Relaxed structures from a DFT study of As on C's site in B4C (Cm)

They can include metastable forms and reference structures, such as a clean host or a free molecule. Learned potentials proposed many of the starting structures, and made any amorphous part.

A periodic cell (AsB96C23, charge +2, atomic moments summing to 0.7 μB), relaxed in r2SCAN:
120
Lattice="-4.8622 0 8.8409 -8.7521 -5.594 -0.0004 8.7521 -5.594 0.0004" pbc="T T T"
B -4.388 -8.368 0.006
B 0.007 -5.598 0.001
B -4.389 -2.829 0.011
B 0.834 -9.739 0.498
B -3.463 -6.962 0.49
B 0.876 -7.031 0.531
B 5.214 -6.97 0.54
B -3.46 -4.234 0.491
B 0.875 -4.163 0.532
B 5.218 -4.226 0.536
B 0.835 -1.456 0.498
B -2.014 -9.285 1.34
B -1.979 -7.492 1.336
B -6.442 -6.487 1.302
B -6.443 -4.712 1.3
B -1.977 -3.703 1.337
B -2.013 -1.91 1.339
B -0.611 -10.271 1.408
B -0.564 -6.503 1.436
B 2.377 -6.504 1.364
B -0.563 -4.69 1.434
B 2.377 -4.695 1.361
B -0.61 -0.921 1.41
B 3.791 -7.505 1.472
B -4.941 -7.412 1.469
B -4.938 -3.782 1.476
B 3.79 -3.69 1.469
B 0.888 -9.738 2.245
B 0.888 -1.456 2.245
B -3.403 -6.988 2.284
B 0.939 -7.016 2.281
B 5.315 -6.967 2.284
B -3.396 -4.203 2.285
B 0.939 -4.178 2.282
B 5.315 -4.226 2.281
B -4.535 -5.592 2.504
B -7.118 -5.598 2.651
B -2.551 -8.413 2.815
B 1.817 -5.597 2.806
B -2.548 -2.778 2.816
B -4.341 -8.429 2.946
B -8.812 -5.597 2.872
B 0.023 -5.598 2.917
B -4.338 -2.765 2.949
C 1.076 -8.394 3.103
C -3.123 -5.594 3.063
C 5.442 -5.596 3.107
C 1.076 -2.802 3.102
B -0.264 -8.381 3.59
B 4.102 -5.596 3.594
B -0.263 -2.812 3.592
As -5.819 -5.591 3.989
C -1.605 -8.389 4.091
C 2.764 -5.596 4.094
C -1.603 -2.8 4.094
C -5.047 -8.468 4.433
B 1.935 -8.341 4.43
C -9.467 -5.595 4.385
B -2.413 -5.597 4.444
C -0.688 -5.595 4.416
B 1.936 -2.852 4.427
C -5.047 -2.723 4.434
B -2.435 -0.003 4.429
B -1.556 -9.753 4.95
B -5.864 -7.153 5.017
B -1.547 -7.037 4.964
B 2.817 -6.926 4.966
B 2.82 -4.266 4.964
B -1.551 -4.154 4.966
B -5.861 -4.036 5.021
B -1.554 -1.438 4.951
B -4.413 -9.339 5.801
B -4.383 -7.553 5.813
B -8.787 -6.5 5.758
B -0.048 -6.494 5.787
B -8.787 -4.695 5.756
B -0.047 -4.702 5.786
B -4.381 -3.642 5.816
B -4.412 -1.856 5.799
B -2.988 -10.291 5.867
B -7.366 -7.506 5.861
B 1.373 -7.465 5.868
B -3.002 -6.516 5.863
B -3.003 -4.677 5.863
B -7.366 -3.684 5.865
B 1.373 -3.726 5.869
B -2.989 -0.898 5.87
B -1.473 -9.768 6.696
B -5.844 -7 6.722
B -1.481 -7.022 6.71
B 2.881 -6.953 6.712
B -5.842 -4.192 6.723
B -1.482 -4.173 6.712
B 2.882 -4.237 6.71
B -1.473 -1.423 6.696
B -4.985 -8.419 7.238
B -9.347 -5.596 7.205
B -0.619 -5.598 7.23
B -4.985 -2.772 7.238
B -6.783 -8.408 7.338
B -11.147 -5.596 7.317
B -2.412 -5.597 7.335
B -6.782 -2.785 7.341
C -1.357 -8.404 7.533
C -5.701 -5.597 7.501
C 2.983 -5.595 7.535
C -1.357 -2.79 7.531
B -2.707 -8.389 7.988
B -7.047 -5.597 7.963
B 1.641 -5.6 8.007
B -2.707 -2.804 7.986
C -4.04 -8.387 8.509
C -8.383 -5.596 8.491
C 0.307 -5.601 8.536
C -4.04 -2.805 8.51
C -7.514 -8.4 8.817
C -11.91 -5.596 8.781
C -3.125 -5.596 8.826
B 3.862 -5.598 8.826
C -7.512 -2.792 8.82

A periodic cell (AsB96C23, charge +1), relaxed in r2SCAN:
120
Lattice="-4.8622 0 8.8409 -8.7521 -5.594 -0.0004 8.7521 -5.594 0.0004" pbc="T T T"
B -0.009 -5.592 0.004
B 0.866 -9.751 0.502
B -3.517 -6.985 0.488
B 0.868 -7.029 0.519
B 5.253 -6.938 0.507
B -3.515 -4.202 0.488
B 0.863 -4.154 0.525
B 5.258 -4.247 0.507
B 0.87 -1.438 0.508
B -1.996 -9.315 1.327
B -2.002 -7.523 1.327
B -6.373 -6.498 1.337
B 2.372 -6.485 1.332
B -6.374 -4.689 1.331
B 2.37 -4.702 1.333
B -2.001 -3.665 1.326
B -1.997 -1.872 1.321
B -0.583 -10.285 1.397
B -4.979 -7.534 1.391
B 3.795 -7.441 1.4
B -0.581 -6.506 1.436
B -0.583 -4.681 1.438
B -4.977 -3.651 1.399
B 3.795 -3.744 1.398
B -0.582 -0.902 1.403
B 0.92 -9.761 2.245
B -3.486 -7.154 2.177
B -3.482 -4.034 2.181
B 0.946 -7.021 2.267
B 5.318 -6.936 2.254
B 0.942 -4.17 2.273
B 5.318 -4.249 2.253
B 0.923 -1.422 2.25
B -2.557 -8.441 2.776
B -6.991 -5.589 2.756
B 1.826 -5.595 2.784
B -2.553 -2.743 2.775
B -4.382 -8.453 2.867
B -8.762 -5.59 2.866
B 0.046 -5.597 2.918
B -4.377 -2.733 2.87
C 1.07 -8.396 3.093
C 5.454 -5.593 3.091
C 1.069 -2.792 3.091
As -3.392 -5.597 3.17
B -0.274 -8.402 3.562
B 4.112 -5.593 3.563
B -0.275 -2.783 3.561
C -1.611 -8.394 4.076
C -6.265 -5.593 4.107
C 2.775 -5.592 4.075
C -1.612 -2.789 4.077
B -4.885 -5.6 4.327
C -5.086 -8.415 4.362
B 1.943 -8.381 4.407
C -9.452 -5.595 4.379
C -0.603 -5.589 4.444
C -5.089 -2.769 4.362
B 1.945 -2.807 4.403
B -2.428 -0.001 4.409
B -2.216 -5.589 4.589
B -1.553 -9.758 4.934
B 2.825 -6.954 4.935
B 2.829 -4.232 4.933
B -1.552 -1.429 4.938
B -1.494 -7.07 4.986
B -5.989 -6.946 4.96
B -5.985 -4.241 4.96
B -1.497 -4.112 4.992
B -4.414 -9.267 5.731
B -4.426 -7.424 5.727
B -4.424 -3.763 5.729
B -4.413 -1.919 5.728
B -3 -10.272 5.835
B -8.805 -6.495 5.765
B -0.001 -6.504 5.792
B -8.804 -4.693 5.76
B -0.001 -4.685 5.793
B -3 -0.911 5.84
B -7.391 -7.489 5.873
B 1.399 -7.484 5.861
B -2.933 -6.493 5.904
B -2.934 -4.689 5.905
B -7.39 -3.695 5.879
B 1.399 -3.7 5.858
B -5.829 -9.803 6.677
B -1.488 -9.765 6.683
B -5.889 -6.972 6.714
B -1.446 -7.026 6.722
B -5.885 -4.213 6.714
B -1.445 -4.163 6.727
B -5.828 -1.381 6.68
B -1.488 -1.417 6.687
B -4.976 -8.366 7.2
B -9.368 -5.59 7.205
B -0.568 -5.595 7.228
B -4.973 -2.817 7.2
B -6.772 -8.412 7.324
B -11.166 -5.59 7.313
B -6.769 -2.775 7.327
B -2.368 -5.596 7.366
C -1.353 -8.396 7.513
C -5.744 -5.593 7.523
C 3.049 -5.591 7.48
C -1.353 -2.79 7.512
B -2.693 -8.395 7.998
B -7.09 -5.593 7.998
B 1.714 -5.587 7.984
B -2.693 -2.792 7.996
C -4.035 -8.381 8.49
C -8.428 -5.592 8.506
C 0.38 -5.591 8.496
C -4.035 -2.804 8.491
C -7.502 -8.41 8.798
B -0.492 -8.368 8.819
C -11.884 -5.595 8.801
C -3.134 -5.589 8.824
B 3.893 -5.597 8.817
C -7.507 -2.772 8.796
B -0.489 -2.821 8.816

A periodic cell (AsB96C23, charge -1), relaxed in r2SCAN:
120
Lattice="-4.8622 0 8.8409 -8.7521 -5.594 -0.0004 8.7521 -5.594 0.0004" pbc="T T T"
B -0.011 -5.587 0.005
B 0.866 -9.738 0.498
B -3.515 -6.998 0.498
B 0.868 -7.025 0.52
B 5.264 -6.937 0.497
B 5.269 -4.258 0.494
B -3.509 -4.21 0.482
B 0.865 -4.152 0.525
B 0.884 -1.429 0.513
B -1.99 -9.324 1.319
B -1.998 -7.528 1.325
B 2.374 -6.483 1.332
B -6.371 -4.683 1.335
B 2.375 -4.704 1.329
B -2.003 -3.671 1.326
B -1.993 -1.877 1.323
B -0.577 -10.286 1.393
B -4.967 -7.547 1.405
B 3.801 -7.44 1.395
B -6.362 -6.493 1.355
B -0.578 -6.5 1.438
B -0.579 -4.676 1.438
B 3.809 -3.755 1.396
B -4.973 -3.648 1.392
B -0.574 -0.902 1.401
B 0.918 -9.754 2.242
B -3.473 -7.164 2.18
B 5.331 -4.261 2.242
B -3.486 -4.05 2.178
B 0.946 -7.01 2.268
B 5.319 -6.943 2.252
B 0.947 -4.159 2.275
B 0.934 -1.417 2.256
B -2.546 -8.453 2.768
B -6.975 -5.565 2.773
B 1.828 -5.587 2.784
B -2.553 -2.755 2.771
B -4.363 -8.483 2.881
B -8.756 -5.591 2.863
B 0.044 -5.587 2.914
B -4.376 -2.742 2.869
C 1.067 -8.387 3.093
C 5.451 -5.601 3.093
C 1.089 -2.785 3.102
As -3.461 -5.606 3.177
B -0.273 -8.399 3.573
B 4.113 -5.565 3.584
B -0.251 -2.788 3.576
C -1.611 -8.402 4.08
C 2.772 -5.592 4.073
C -6.308 -5.547 4.149
C -1.601 -2.791 4.069
C -5.007 -8.463 4.376
B 1.944 -8.383 4.416
B -6.76 -8.346 4.424
B -4.888 -5.8 4.431
C -9.453 -5.594 4.381
C -0.61 -5.589 4.436
C -5.072 -2.786 4.373
B -2.428 -0.004 4.412
B -2.229 -5.58 4.564
B -1.556 -9.764 4.946
B 2.831 -6.953 4.933
B 2.867 -4.226 4.942
B -1.559 -1.434 4.934
B -1.522 -7.068 4.988
B -6.206 -6.794 5.035
B -5.966 -4.23 4.958
B -1.497 -4.117 4.985
B -4.496 -7.211 5.562
B -4.413 -3.742 5.734
B -4.415 -1.906 5.739
B -4.422 -9.318 5.779
B -8.823 -6.516 5.765
B -0.003 -6.501 5.793
B -8.795 -4.701 5.767
B 0.013 -4.697 5.79
B -3.002 -0.914 5.84
B -3.006 -10.288 5.853
B -7.443 -7.542 5.884
B 1.401 -7.472 5.863
B -2.946 -6.482 5.895
B -2.932 -4.676 5.89
B -7.379 -3.685 5.877
B 1.405 -3.731 5.871
B -1.481 -9.777 6.688
B -5.958 -6.959 6.734
B -1.442 -7.023 6.711
B 2.923 -6.967 6.678
B -5.872 -4.201 6.706
B -1.437 -4.165 6.713
B 2.908 -4.226 6.675
B -1.498 -1.427 6.686
B -4.953 -8.365 7.15
B -9.365 -5.606 7.207
B -0.579 -5.597 7.224
B -4.965 -2.805 7.191
B -6.749 -8.396 7.347
B -11.16 -5.6 7.316
B -6.768 -2.778 7.321
B -2.381 -5.593 7.35
C -1.358 -8.401 7.506
C -5.746 -5.561 7.539
C 3.071 -5.602 7.49
C -1.348 -2.796 7.513
B -2.716 -8.388 7.947
B 1.704 -5.562 7.881
B -7.085 -5.664 7.992
B -2.689 -2.801 7.992
C -4.042 -8.364 8.482
C -8.426 -5.609 8.509
C 0.391 -5.599 8.477
C -4.027 -2.796 8.494
C -7.492 -8.422 8.799
B -0.494 -8.369 8.815
C -11.874 -5.587 8.808
C -3.132 -5.591 8.821
B 3.902 -5.593 8.817
C -7.499 -2.774 8.793
B -0.485 -2.828 8.821

A periodic cell (AsB96C23, atomic moments summing to 0.6 μB), relaxed in r2SCAN:
120
Lattice="-4.8622 0 8.8409 -8.7521 -5.594 -0.0004 8.7521 -5.594 0.0004" pbc="T T T"
B -0.013 -5.595 0.001
B 0.87 -9.75 0.505
B -3.514 -6.991 0.481
B 0.865 -7.03 0.519
B 5.258 -6.936 0.501
B 5.259 -4.251 0.501
B -3.512 -4.197 0.481
B 0.862 -4.157 0.519
B 0.874 -1.436 0.504
B -1.995 -9.322 1.32
B -1.999 -7.53 1.315
B -6.369 -6.498 1.34
B 2.37 -6.486 1.331
B -6.37 -4.691 1.336
B 2.37 -4.705 1.328
B -1.999 -3.66 1.317
B -1.994 -1.869 1.318
B -0.578 -10.286 1.397
B -4.975 -7.538 1.39
B 3.798 -7.438 1.394
B -0.583 -6.505 1.436
B -0.583 -4.681 1.433
B 3.797 -3.747 1.396
B -4.976 -3.647 1.393
B -0.578 -0.901 1.399
B 0.925 -9.765 2.248
B -3.479 -7.159 2.167
B 5.318 -6.936 2.249
B 5.319 -4.251 2.249
B -3.478 -4.029 2.168
B 0.927 -1.423 2.248
B 0.942 -7.018 2.267
B 0.941 -4.169 2.268
B -2.552 -8.445 2.769
B -6.974 -5.592 2.768
B 1.824 -5.593 2.781
B -2.552 -2.742 2.77
B -4.379 -8.455 2.868
B -8.756 -5.593 2.864
B 0.042 -5.594 2.914
B -4.379 -2.733 2.868
C 1.069 -8.394 3.09
C 5.452 -5.594 3.09
C 1.069 -2.794 3.09
As -3.43 -5.593 3.159
B -0.273 -8.4 3.565
B 4.111 -5.593 3.568
B -0.272 -2.787 3.563
C -1.611 -8.396 4.075
C -6.28 -5.593 4.132
C 2.773 -5.593 4.071
C -1.611 -2.789 4.074
C -5.076 -8.408 4.368
B 1.943 -8.392 4.412
C -9.452 -5.593 4.378
B -4.86 -5.601 4.385
C -0.605 -5.592 4.442
B 6.323 -5.595 4.409
C -5.076 -2.78 4.367
B 1.943 -2.797 4.412
B -2.218 -5.591 4.578
B -1.556 -9.759 4.936
B 2.829 -6.96 4.931
B 2.832 -4.229 4.931
B -1.554 -1.428 4.935
B -1.502 -7.07 4.989
B -6.02 -6.923 4.968
B -6.012 -4.264 4.967
B -1.503 -4.115 4.99
B -4.418 -9.277 5.741
B -4.432 -7.415 5.712
B -4.43 -3.769 5.719
B -4.418 -1.912 5.738
B -3.003 -10.275 5.838
B -8.806 -6.5 5.763
B 0.004 -6.5 5.795
B -8.805 -4.692 5.761
B 0.005 -4.692 5.792
B -3.004 -0.911 5.839
B -7.399 -7.505 5.871
B 1.4 -7.474 5.861
B -2.94 -6.496 5.9
B -2.939 -4.686 5.899
B -7.396 -3.683 5.873
B 1.399 -3.713 5.862
B -1.49 -9.768 6.684
B -5.895 -6.976 6.711
B -1.442 -7.022 6.717
B 2.918 -6.97 6.674
B -5.892 -4.211 6.712
B -1.441 -4.166 6.718
B 2.918 -4.216 6.675
B -1.49 -1.419 6.683
B -4.968 -8.373 7.185
B -9.369 -5.594 7.202
B -0.572 -5.593 7.224
B -4.968 -2.813 7.186
B -6.767 -8.409 7.321
B -11.166 -5.593 7.312
B -6.768 -2.779 7.321
B -2.377 -5.594 7.355
C -1.353 -8.396 7.509
C -5.749 -5.594 7.526
C 3.055 -5.594 7.481
C -1.353 -2.792 7.509
B 1.708 -5.593 7.945
B -2.696 -8.391 7.984
B -7.091 -5.594 7.997
B -2.696 -2.799 7.985
C -4.035 -8.381 8.487
C -8.43 -5.593 8.504
C 0.383 -5.592 8.488
C -4.035 -2.804 8.487
C -7.502 -8.419 8.79
B -0.49 -8.364 8.814
C -11.881 -5.592 8.801
C -3.135 -5.593 8.819
B 3.896 -5.594 8.815
C -7.501 -2.766 8.79
B -0.49 -2.825 8.813

A periodic cell (AsB96C23, charge +3), relaxed in r2SCAN:
120
Lattice="-4.8622 0 8.8409 -8.7521 -5.594 -0.0004 8.7521 -5.594 0.0004" pbc="T T T"
B 0.882 -9.754 0.523
B -3.531 -6.993 0.475
B 0.853 -7.036 0.52
B 5.259 -6.933 0.492
B 5.262 -4.258 0.492
B -3.529 -4.198 0.476
B 0.85 -4.152 0.522
B 0.884 -1.432 0.522
B -1.984 -9.32 1.333
B -2.014 -7.513 1.33
B -6.343 -6.513 1.314
B 2.356 -6.485 1.329
B -6.344 -4.676 1.313
B 2.356 -4.708 1.326
B -2.014 -3.68 1.332
B -1.982 -1.874 1.328
B -0.541 -10.287 1.438
B -4.985 -7.569 1.36
B 3.79 -7.421 1.384
B -0.598 -6.505 1.429
B -0.598 -4.682 1.428
B 3.788 -3.767 1.384
B -4.982 -3.62 1.365
B -0.542 -0.897 1.44
B -3.524 -7.174 2.173
B 5.32 -6.928 2.242
B 5.319 -4.262 2.241
B -3.52 -4.021 2.177
B -7.764 -7.013 2.274
B 0.931 -7.017 2.263
B -7.765 -4.174 2.276
B 0.931 -4.172 2.264
B -2.567 -8.447 2.769
B -6.808 -5.593 2.763
B 1.807 -5.594 2.783
B -2.566 -2.743 2.769
B -4.386 -8.48 2.856
B -8.669 -5.593 2.922
B 0.012 -5.595 2.892
B -4.383 -2.711 2.857
C 1.07 -8.39 3.088
As -3.713 -5.598 3.127
C 5.464 -5.595 3.087
C 1.072 -2.8 3.085
B -0.284 -8.403 3.543
B 4.117 -5.594 3.543
B -0.282 -2.782 3.54
C -1.626 -8.392 4.063
C -5.699 -5.596 4.058
C 2.777 -5.593 4.061
C -1.624 -2.792 4.062
C -5.077 -8.423 4.359
B 1.931 -8.369 4.392
C -9.429 -5.594 4.385
C -0.696 -5.589 4.389
C -5.079 -2.759 4.358
B 1.932 -2.822 4.391
B -2.415 -0.002 4.397
B -2.373 -5.59 4.522
B -1.548 -9.756 4.928
B -1.566 -7.059 4.934
B -5.906 -6.995 4.903
B 2.821 -6.945 4.928
B -5.902 -4.194 4.903
B 2.826 -4.242 4.926
B -1.563 -4.125 4.936
B -1.545 -1.431 4.929
B -4.506 -5.566 5.212
B -4.405 -9.31 5.745
B -0.065 -6.507 5.75
B -8.795 -4.697 5.748
B -4.405 -1.877 5.744
B -2.984 -10.283 5.833
B -7.373 -7.465 5.82
B -4.457 -7.501 5.754
B 1.372 -7.489 5.836
B -8.795 -6.493 5.751
B -0.062 -4.683 5.751
B -7.372 -3.722 5.825
B -4.456 -3.687 5.757
B 1.375 -3.698 5.838
B -2.984 -0.902 5.836
B -2.992 -6.478 5.898
B -2.985 -4.7 5.898
B -1.478 -9.764 6.676
B -5.893 -6.982 6.704
B -1.483 -7.028 6.711
B 2.908 -6.965 6.683
B -5.892 -4.205 6.709
B -1.479 -4.157 6.714
B 2.911 -4.221 6.681
B -1.476 -1.421 6.677
B -4.977 -8.385 7.214
B -9.354 -5.592 7.196
B -0.613 -5.593 7.209
B -4.978 -2.799 7.217
B -6.789 -8.404 7.308
B -11.146 -5.593 7.311
B -6.788 -2.782 7.312
B -2.394 -5.593 7.381
C -1.367 -8.388 7.492
C -5.747 -5.594 7.503
C 3.048 -5.591 7.509
C -1.369 -2.797 7.495
B -2.695 -8.415 8.019
B -7.095 -5.596 7.998
B 1.705 -5.592 7.987
B -2.696 -2.771 8.021
C -4.041 -8.39 8.5
C -8.43 -5.594 8.509
C 0.357 -5.596 8.456
C -4.042 -2.796 8.502
C -7.509 -8.405 8.787
B -0.491 -8.35 8.797
B -13.59 -5.593 8.838
C -11.863 -5.593 8.801
B -4.882 -5.594 8.839
C -3.157 -5.593 8.823
C -7.51 -2.784 8.789
B -0.49 -2.843 8.796

A periodic cell (AsB96C23, charge +2, atomic moments summing to 0.7 μB), relaxed in r2SCAN:
120
Lattice="-4.8622 0 8.8409 -8.7521 -5.594 -0.0004 8.7521 -5.594 0.0004" pbc="T T T"
B -0.017 -5.595 0.001
B 0.869 -9.749 0.506
B -3.527 -6.986 0.488
B 0.861 -7.031 0.517
B 5.256 -6.938 0.501
B 5.259 -4.251 0.5
B -3.524 -4.203 0.489
B 0.858 -4.157 0.518
B 0.871 -1.437 0.505
B -1.994 -9.315 1.326
B -2.01 -7.516 1.329
B -6.366 -6.509 1.33
B 2.367 -6.486 1.324
B -6.367 -4.679 1.329
B 2.366 -4.706 1.322
B -2.009 -3.675 1.333
B -1.994 -1.876 1.324
B -0.572 -10.284 1.409
B -4.983 -7.546 1.382
B 3.792 -7.435 1.389
B -0.588 -6.505 1.436
B -0.589 -4.683 1.434
B 3.791 -3.752 1.39
B -4.983 -3.641 1.386
B -0.571 -0.903 1.41
B -3.505 -7.153 2.183
B 5.317 -6.935 2.247
B 5.318 -4.253 2.246
B -3.503 -4.034 2.186
B 0.941 -1.427 2.25
B 0.938 -9.762 2.253
B 0.942 -7.018 2.262
B 0.941 -4.171 2.262
B -2.564 -8.442 2.771
B -6.937 -5.593 2.763
B 1.824 -5.594 2.776
B -2.563 -2.745 2.774
B -4.385 -8.462 2.859
B -8.735 -5.594 2.883
B 0.043 -5.595 2.907
B -4.385 -2.726 2.861
C 1.068 -8.394 3.087
C 5.46 -5.594 3.085
C 1.067 -2.796 3.084
As -3.493 -5.596 3.187
B -0.281 -8.402 3.547
B 4.116 -5.594 3.548
B -0.281 -2.784 3.546
C -1.617 -8.396 4.068
C -6.157 -5.596 4.11
C 2.779 -5.593 4.065
C -1.616 -2.788 4.069
C -5.09 -8.421 4.35
B 1.934 -8.368 4.395
C -9.445 -5.593 4.38
C -0.609 -5.591 4.428
B 6.327 -5.594 4.402
C -5.089 -2.763 4.353
B 1.933 -2.822 4.393
B -2.227 -5.592 4.553
B -4.746 -5.595 4.708
B -1.553 -9.757 4.93
B -5.969 -6.974 4.932
B 2.824 -6.951 4.927
B -5.963 -4.215 4.934
B 2.828 -4.236 4.925
B -1.551 -1.429 4.93
B -1.506 -7.074 4.968
B -1.508 -4.113 4.969
B -4.409 -9.274 5.722
B -4.442 -7.419 5.714
B -4.441 -3.77 5.721
B -4.41 -1.914 5.723
B -2.996 -10.274 5.831
B -8.807 -6.494 5.757
B -0.014 -6.507 5.781
B -8.806 -4.695 5.755
B -0.013 -4.684 5.78
B -2.996 -0.911 5.834
B -7.392 -7.481 5.856
B 1.393 -7.487 5.851
B -2.933 -6.482 5.887
B -2.934 -4.701 5.886
B -7.391 -3.705 5.858
B 1.394 -3.7 5.852
B -5.825 -9.803 6.672
B -1.487 -9.766 6.681
B -5.901 -6.97 6.719
B -1.454 -7.03 6.716
B -5.9 -4.215 6.721
B -1.453 -4.158 6.717
B -5.828 -1.382 6.675
B -1.487 -1.42 6.68
B -4.971 -8.359 7.196
B -9.367 -5.593 7.201
B -0.582 -5.594 7.22
B -4.973 -2.824 7.2
B -6.778 -8.407 7.318
B -11.161 -5.594 7.311
B -6.778 -2.779 7.321
B -2.382 -5.594 7.361
C -1.354 -8.396 7.505
C -5.759 -5.593 7.52
C 3.052 -5.589 7.483
C -1.356 -2.792 7.504
B -2.69 -8.399 8.002
B -7.102 -5.594 8.014
B 1.713 -5.591 7.983
B -2.691 -2.789 8.002
C -4.037 -8.381 8.486
C -8.441 -5.593 8.511
C 0.373 -5.594 8.481
C -4.037 -2.805 8.488
C -7.507 -8.407 8.793
B -0.49 -8.364 8.81
C -11.874 -5.593 8.804
C -3.145 -5.593 8.816
B 3.9 -5.593 8.821
C -7.508 -2.779 8.796
B -0.49 -2.827 8.809

A periodic cell (AsB96C23, atomic moments summing to 0.6 μB), relaxed in r2SCAN:
120
Lattice="-4.8622 0 8.8409 -8.7521 -5.594 -0.0004 8.7521 -5.594 0.0004" pbc="T T T"
B -4.354 -8.394 0.03
C -2.631 -8.385 0.003
B -0.004 -5.58 0.029
C 1.73 -5.582 0.006
B -4.348 -2.777 0.029
C -2.627 -2.783 0.01
B 0.924 -9.716 0.464
B 0.873 -7.013 0.545
B 0.923 -1.427 0.468
B -3.483 -6.949 0.556
B 5.269 -6.937 0.559
B -3.478 -4.211 0.563
B 5.264 -4.232 0.555
B 0.866 -4.143 0.556
B -0.522 -10.234 1.341
B -6.312 -6.48 1.284
B -6.313 -4.661 1.293
B -0.511 -0.903 1.344
B -1.975 -9.28 1.361
B -4.917 -7.475 1.432
B -1.982 -7.482 1.375
B 2.382 -6.481 1.372
B 2.376 -4.676 1.376
B -4.916 -3.679 1.439
B -1.978 -3.683 1.387
B -1.964 -1.882 1.372
B 3.818 -7.466 1.455
B -0.569 -6.486 1.46
B -0.569 -4.672 1.463
B 3.816 -3.695 1.461
B 1.027 -9.711 2.186
B -7.709 -7.023 2.18
B -3.42 -9.805 2.304
B -3.425 -6.96 2.3
B 0.938 -6.998 2.298
B 5.331 -6.959 2.306
B -3.421 -4.204 2.305
B 0.93 -4.137 2.311
B -8.558 -5.548 2.593
B -6.849 -5.575 2.707
B -2.549 -8.382 2.82
B 1.807 -5.573 2.817
B -2.543 -2.788 2.838
B -4.354 -8.377 2.923
B 0.016 -5.571 2.933
B -4.352 -2.786 2.925
C 1.06 -8.398 3.1
C -3.309 -5.586 3.126
C 5.402 -5.587 3.126
C 1.024 -2.747 3.095
B -0.281 -8.38 3.599
B -4.649 -5.584 3.611
B 4.056 -5.585 3.583
B -0.319 -2.477 3.646
C -1.617 -8.365 4.125
C -6.004 -5.583 4.082
C 2.737 -5.583 4.119
C -1.655 -2.841 4.168
As -9.315 -5.755 4.274
C -5.098 -8.373 4.408
B 1.923 -8.39 4.438
C -0.708 -5.584 4.425
C -5.09 -2.786 4.416
B 1.898 -2.775 4.426
B -2.446 -5.596 4.455
B 6.192 -5.608 4.498
B -1.63 -9.673 5.041
B -1.564 -7.01 4.977
B 2.791 -6.951 4.967
B -5.966 -6.945 4.962
B -5.955 -4.227 4.961
B -1.573 -4.182 4.974
B 2.795 -4.211 4.956
B -1.783 -1.586 5.097
B -4.452 -9.27 5.787
B -4.446 -7.478 5.778
B -0.06 -6.488 5.795
B -0.06 -4.693 5.792
B -4.442 -3.698 5.786
B -4.469 -1.896 5.807
B -3.033 -10.244 5.9
B -7.381 -7.51 5.932
B 1.354 -7.479 5.877
B -3.014 -6.502 5.889
B -3.013 -4.692 5.888
B -8.811 -4.623 5.902
B -7.384 -3.684 5.909
B 1.361 -3.703 5.876
B -8.802 -6.584 5.993
B -3.079 -0.898 5.953
B -5.869 -6.959 6.718
B -1.489 -7.011 6.726
B 2.862 -6.967 6.71
B -5.872 -4.217 6.716
B -1.491 -4.177 6.725
B 2.881 -4.209 6.699
B -1.518 -9.745 6.757
B -1.54 -1.435 6.783
B -4.994 -8.374 7.222
B -0.613 -5.59 7.244
B -5.005 -2.798 7.229
B -9.367 -5.582 7.284
B -6.769 -8.4 7.359
B -11.17 -5.572 7.361
B -2.413 -5.592 7.36
B -6.783 -2.786 7.359
C -5.74 -5.588 7.547
C 3.023 -5.585 7.501
C -1.334 -8.372 7.567
C -1.357 -2.821 7.581
B -2.683 -8.346 8.004
B -7.078 -5.582 8.037
B 1.687 -5.583 8
B -2.7 -2.831 8.028
C -4.026 -8.345 8.482
C 0.354 -5.585 8.526
C -4.045 -2.805 8.494
C -8.41 -5.576 8.561
B -4.829 -11.169 8.785
C -11.852 -5.557 8.789
